Relaxed crystal structures

SnSiN2 (Cmce), relaxed in r2SCAN:
{"group": "Cmce", "cell": {"a": 5.587, "b": 16.265, "c": 5.412}, "sites": [["Sn", "8f", 0, 0.3462, 0.0751], ["Si", "8f", 0, 0.056, 0.1341], ["N", "8f", 0, 0.0496, 0.8177], ["N", "8e", 0.25, 0.107, 0.25]]}

Ga2Si5N8 (Pm), relaxed in r2SCAN:
{"group": "Pm", "cell": {"a": 7.914, "b": 2.917, "c": 7.867, "beta": 120.54}, "sites": [["Ga", "1a", 0, 0, 0], ["Ga", "1a", 0.1642, 0, 0.777], ["Si", "1a", 0.2228, 0, 0.4299], ["Si", "1a", 0.5786, 0, 0.8428], ["Si", "1b", 0.8121, 0.5, 0.2582], ["Si", "1b", 0.7477, 0.5, 0.6076], ["Si", "1b", 0.4031, 0.5, 0.2051], ["N", "1a", 0.3285, 0, 0.069], ["N", "1a", 0.9598, 0, 0.3355], ["N", "1a", 0.6747, 0, 0.6809], ["N", "1b", 0.6572, 0.5, 0.9932], ["N", "1b", -0.0028, 0.5, 0.7324], ["N", "1b", 0.288, 0.5, 0.3508], ["N", "1a", 0.3327, 0, 0.6802], ["N", "1b", 0.6569, 0.5, 0.3558]]}

HgGe6Si12N24 (P-6), relaxed in r2SCAN:
{"group": "P-6", "cell": {"a": 13.513, "c": 2.96}, "sites": [["Hg", "1a", 0, 0, 0], ["Ge", "3j", 0.9775, 0.7751, 0], ["Ge", "3k", 0.0226, 0.2261, 0.5], ["Si", "3j", 0.3163, 0.4579, 0], ["Si", "3j", 0.6484, 0.127, 0], ["Si", "3k", 0.683, 0.5415, 0.5], ["Si", "3k", 0.3521, 0.8729, 0.5], ["N", "3j", 0.1293, 0.895, 0], ["N", "3j", -0.0004, 0.6529, 0], ["N", "3j", 0.4492, 0.5822, 0], ["N", "3j", 0.788, 0.2453, 0], ["N", "3k", 0.8736, 0.1028, 0.5], ["N", "3k", 0.0002, 0.3477, 0.5], ["N", "3k", 0.5506, 0.4171, 0.5], ["N", "3k", 0.2126, 0.7546, 0.5]]}
